Relaxed structures from a DFT study of N on Si's site next to interstitial H in Si (Fd-3m)

They can include metastable forms, forms that only their symmetry keeps from distorting, and reference structures, such as a clean host or a free molecule. Many lattices were held, and may come from another functional. Learned potentials proposed many of the starting structures, and made any amorphous part.

A supercell with the defect (1 H, 1 N and 63 Si atoms), relaxed in r2SCAN:
65
Lattice="10.8884 0 0 0 0 10.8885 0 -10.8885 0" pbc="T T T"
Si 5.754 -10.3 0.585
Si 3.508 -1.671 0.575
Si 0.63 -10.181 0.712
Si 8.778 -7.522 0.671
Si 3.369 -7.436 0.714
Si 0.723 -4.69 0.662
Si 6.121 -4.736 0.659
Si 8.814 -2.043 0.656
Si 4.777 -3.259 1.932
Si 7.35 -0.685 1.933
Si 7.462 -6.117 2.03
Si 10.203 -3.376 2.025
Si 4.706 -8.824 2.065
Si 10.159 -8.826 2.06
Si 2.024 -6.067 2.059
Si 2.021 -0.629 2.061
Si 8.778 -10.225 3.356
Si 0.671 -7.473 3.411
Si 6.126 -7.504 3.393
Si 8.858 -4.774 3.374
Si 3.421 -4.691 3.359
Si 0.691 -2.038 3.39
Si 6.123 -2.036 3.41
Si 3.369 -10.181 3.452
Si 4.758 -6.148 4.731
Si 7.504 -3.415 4.732
Si 10.232 -0.67 4.738
Si 7.465 -8.869 4.769
Si 2.022 -8.826 4.813
Si 10.206 -6.122 4.766
Si 2.057 -3.377 4.767
Si 4.757 -0.674 4.774
Si 8.863 -7.525 6.111
Si 0.71 -4.776 6.113
Si 6.161 -4.829 6.062
Si 8.9 -2.063 6.073
Si 0.727 -10.227 6.191
Si 6.118 -10.231 6.158
Si 3.415 -7.523 6.192
Si 3.426 -2.045 6.157
Si 4.805 -3.491 7.403
Si 7.552 -0.716 7.42
Si 10.206 -8.87 7.507
Si 7.508 -6.163 7.465
Si 2.055 -6.12 7.51
Si 10.241 -3.415 7.467
Si 4.761 -8.941 7.612
Si 2.15 -0.685 7.62
Si 6.303 -2.248 8.671
Si 0.692 -7.505 8.848
Si 6.123 -7.483 8.849
Si 8.912 -4.83 8.811
Si 3.423 -4.736 8.849
Si 0.674 -2.035 8.848
Si 8.813 -10.229 8.853
Si 3.499 -10.3 9.217
H 5.429 -1.451 9.547
Si 7.36 -8.939 10.212
Si 4.758 -6.116 10.213
Si 10.241 -6.149 10.215
Si 7.571 -3.493 10.168
Si 2.15 -3.258 10.194
Si 10.197 -0.673 10.213
Si 2.019 -8.825 10.267
N 4.328 -0.217 10.643

A supercell with the defect (1 H, 1 N and 63 Si atoms), relaxed in HSE06:
65
Lattice="10.8884 0 0 0 0 10.8885 0 -10.8885 0" pbc="T T T"
Si 5.749 -10.302 0.583
Si 3.51 -1.667 0.573
Si 0.629 -10.18 0.714
Si 8.776 -7.522 0.67
Si 3.368 -7.435 0.716
Si 0.723 -4.689 0.662
Si 6.12 -4.735 0.659
Si 8.813 -2.043 0.656
Si 4.776 -3.258 1.932
Si 7.348 -0.685 1.933
Si 7.461 -6.116 2.029
Si 10.203 -3.375 2.025
Si 4.704 -8.824 2.064
Si 10.157 -8.825 2.061
Si 2.023 -6.065 2.06
Si 2.022 -0.626 2.06
Si 8.776 -10.226 3.357
Si 0.67 -7.473 3.412
Si 6.125 -7.505 3.392
Si 8.858 -4.773 3.374
Si 3.421 -4.69 3.359
Si 0.693 -2.037 3.389
Si 6.121 -2.036 3.41
Si 3.367 -10.179 3.453
Si 4.757 -6.149 4.729
Si 7.504 -3.414 4.732
Si 10.233 -0.67 4.737
Si 7.465 -8.869 4.769
Si 2.021 -8.824 4.814
Si 10.205 -6.121 4.766
Si 2.058 -3.376 4.767
Si 4.756 -0.672 4.774
Si 8.862 -7.525 6.111
Si 0.71 -4.775 6.113
Si 6.161 -4.832 6.059
Si 8.901 -2.063 6.071
Si 0.726 -10.228 6.193
Si 6.118 -10.231 6.159
Si 3.415 -7.523 6.194
Si 3.426 -2.045 6.158
Si 4.806 -3.494 7.4
Si 7.553 -0.716 7.418
Si 10.206 -8.869 7.508
Si 7.508 -6.163 7.465
Si 2.055 -6.118 7.51
Si 10.241 -3.415 7.467
Si 4.76 -8.941 7.614
Si 2.151 -0.684 7.623
Si 6.307 -2.253 8.667
Si 0.693 -7.506 8.849
Si 6.122 -7.483 8.85
Si 8.914 -4.833 8.811
Si 3.423 -4.735 8.85
Si 0.673 -2.036 8.849
Si 8.812 -10.23 8.853
Si 3.501 -10.302 9.223
H 5.434 -1.454 9.544
Si 7.357 -8.94 10.212
Si 10.243 -6.15 10.216
Si 4.757 -6.115 10.213
Si 7.574 -3.495 10.166
Si 2.15 -3.257 10.195
Si 10.197 -0.672 10.213
Si 2.02 -8.825 10.269
N 4.333 -0.223 10.639

A supercell with the defect (1 H, 1 N and 63 Si atoms), relaxed in PBEsol:
65
Lattice="10.8884 0 0 0 0 10.8885 0 -10.8885 0" pbc="T T T"
Si 5.756 -10.298 0.584
Si 3.513 -1.67 0.571
Si 0.628 -10.181 0.714
Si 8.777 -7.52 0.67
Si 3.369 -7.434 0.715
Si 0.727 -4.685 0.658
Si 6.12 -4.736 0.66
Si 8.812 -2.044 0.656
Si 4.778 -3.254 1.927
Si 7.348 -0.683 1.927
Si 7.461 -6.116 2.03
Si 10.203 -3.376 2.024
Si 4.705 -8.825 2.064
Si 10.157 -8.824 2.062
Si 2.023 -6.062 2.06
Si 2.023 -0.629 2.059
Si 8.776 -10.228 3.352
Si 0.672 -7.472 3.41
Si 6.129 -7.507 3.392
Si 8.86 -4.774 3.373
Si 3.425 -4.686 3.356
Si 0.692 -2.039 3.39
Si 6.124 -2.034 3.411
Si 3.368 -10.18 3.454
Si 4.757 -6.149 4.726
Si 7.506 -3.414 4.732
Si 10.233 -0.667 4.736
Si 7.465 -8.874 4.769
Si 2.02 -8.823 4.814
Si 10.205 -6.122 4.766
Si 2.059 -3.377 4.767
Si 4.757 -0.673 4.775
Si 8.865 -7.53 6.109
Si 0.712 -4.776 6.112
Si 6.165 -4.834 6.057
Si 8.9 -2.061 6.073
Si 0.73 -10.23 6.193
Si 6.116 -10.23 6.161
Si 3.416 -7.522 6.193
Si 3.426 -2.046 6.159
Si 4.805 -3.497 7.399
Si 7.547 -0.716 7.425
Si 10.205 -8.875 7.507
Si 7.51 -6.166 7.463
Si 2.055 -6.119 7.511
Si 10.242 -3.415 7.466
Si 4.755 -8.941 7.613
Si 2.156 -0.682 7.622
Si 6.295 -2.252 8.679
Si 0.692 -7.508 8.845
Si 6.122 -7.483 8.849
Si 8.916 -4.834 8.807
Si 3.421 -4.735 8.85
Si 0.673 -2.033 8.847
Si 8.81 -10.228 8.855
Si 3.499 -10.298 9.215
H 5.4 -1.448 9.576
Si 7.358 -8.94 10.218
Si 10.246 -6.15 10.217
Si 4.757 -6.116 10.213
Si 7.574 -3.499 10.167
Si 2.155 -3.253 10.194
Si 10.196 -0.672 10.213
Si 2.019 -8.825 10.269
N 4.339 -0.221 10.632

A supercell with the defect (1 H, 1 N and 63 Si atoms), relaxed in RPBE:
65
Lattice="10.8884 0 0 0 0 10.8885 0 -10.8885 0" pbc="T T T"
Si 5.763 -10.294 0.588
Si 3.507 -1.678 0.577
Si 0.629 -10.181 0.713
Si 8.778 -7.52 0.67
Si 3.369 -7.435 0.715
Si 0.725 -4.688 0.659
Si 6.12 -4.736 0.66
Si 8.813 -2.043 0.657
Si 4.775 -3.259 1.931
Si 7.351 -0.682 1.931
Si 7.461 -6.116 2.03
Si 10.203 -3.376 2.024
Si 4.706 -8.822 2.067
Si 10.158 -8.825 2.062
Si 2.023 -6.064 2.06
Si 2.02 -0.63 2.062
Si 8.777 -10.228 3.355
Si 0.672 -7.473 3.41
Si 6.128 -7.504 3.394
Si 8.859 -4.773 3.373
Si 3.424 -4.688 3.358
Si 0.691 -2.039 3.391
Si 6.123 -2.035 3.409
Si 3.369 -10.18 3.453
Si 4.756 -6.149 4.728
Si 7.505 -3.413 4.732
Si 10.232 -0.667 4.738
Si 7.465 -8.873 4.769
Si 2.02 -8.824 4.814
Si 10.205 -6.122 4.766
Si 2.058 -3.377 4.767
Si 4.756 -0.673 4.774
Si 8.864 -7.528 6.11
Si 0.711 -4.776 6.112
Si 6.164 -4.832 6.058
Si 8.9 -2.061 6.073
Si 0.728 -10.23 6.192
Si 6.116 -10.23 6.16
Si 3.416 -7.521 6.192
Si 3.426 -2.045 6.158
Si 4.805 -3.495 7.4
Si 7.549 -0.714 7.423
Si 10.205 -8.873 7.508
Si 7.508 -6.165 7.464
Si 2.055 -6.119 7.51
Si 10.241 -3.415 7.467
Si 4.755 -8.94 7.61
Si 2.152 -0.682 7.619
Si 6.303 -2.253 8.672
Si 0.691 -7.505 8.846
Si 6.122 -7.484 8.848
Si 8.915 -4.833 8.809
Si 0.674 -2.035 8.848
Si 8.812 -10.228 8.856
Si 3.422 -4.736 8.85
Si 3.495 -10.294 9.209
H 5.419 -1.457 9.557
Si 7.36 -8.939 10.217
Si 4.757 -6.117 10.213
Si 10.243 -6.15 10.217
Si 7.574 -3.497 10.168
Si 2.152 -3.259 10.196
Si 10.197 -0.673 10.213
Si 2.017 -8.823 10.267
N 4.336 -0.22 10.635
